Relaxed point defects in Mg2GeSe4 (I-42m)

Each is one defect in a periodic cell, named by the atoms that it adds and removes. Nearby atoms may have rearranged, and its site needn't be the most stable one. Unless it was free, the lattice is the bulk crystal's, which may come from another functional.

One Se vacancy (Ge9Mg18Se35), relaxed in r2SCAN+rVV10:
62
Lattice="0 0 10.1095 9.1906 9.1906 -15.1643 -9.1906 9.1906 15.1643" pbc="T T T"
Ge 6.15 12.227 -10.116
Mg 6.08 9.176 -7.657
Se 7.65 7.775 -6.19
Se 4.537 10.642 -6.184
Se 4.372 4.514 -6.085
Ge 9.141 9.176 -5.012
Se 4.472 7.735 -3.858
Mg 2.979 6.058 -2.559
Mg 6.111 9.165 -2.485
Mg 3.033 12.249 -2.529
Se 4.596 4.595 -1.189
Se 1.399 13.698 -1.179
Se 1.392 7.486 -1.075
Se 4.652 10.798 -1.131
Ge -0.045 6.027 0.109
Se 4.611 7.565 1.085
Se 1.449 10.788 1.114
Se 1.257 16.75 1.143
Se 1.469 4.615 1.254
Mg -0.015 9.194 2.501
Mg 3.077 12.219 2.505
Mg 3.086 6.135 2.563
Mg -0.125 15.168 2.605
Mg 0.283 2.987 2.879
Se -1.708 10.732 3.704
Se -1.596 4.476 3.891
Se 1.592 7.757 3.898
Se 1.592 13.779 3.913
Se -1.67 16.689 3.938
Ge 2.591 2.978 4.683
Ge -3 9.324 5.035
Ge 3.025 15.303 4.995
Ge 3.05 9.189 5.066
Se -1.595 7.774 6.149
Se 1.545 16.76 6.129
Se -1.564 1.576 6.176
Se 1.468 4.513 6.22
Se 1.576 10.629 6.22
Se -1.698 13.808 6.265
Mg -0.012 3.059 7.648
Mg -2.942 6.07 7.623
Mg 0.006 9.148 7.636
Mg -0.078 15.331 7.576
Mg -3.18 12.291 7.751
Se -4.688 7.531 8.839
Se -1.497 10.753 8.977
Se -1.514 4.56 9.1
Ge -0.039 12.231 10.091
Se -5.007 10.755 10.998
Se -1.541 13.656 11.215
Se -4.714 4.716 11.287
Se -1.504 7.534 11.322
Se -1.271 1.438 11.552
Mg -3.353 12.187 12.348
Mg -6.209 9.187 12.568
Mg -3.114 6.108 12.735
Se -4.578 7.811 14.136
Se -7.75 10.597 14.074
Ge -3.144 15.226 15.161
Se -4.462 4.504 16.345
Se -4.53 10.652 16.355
Mg -5.628 8.379 16.725
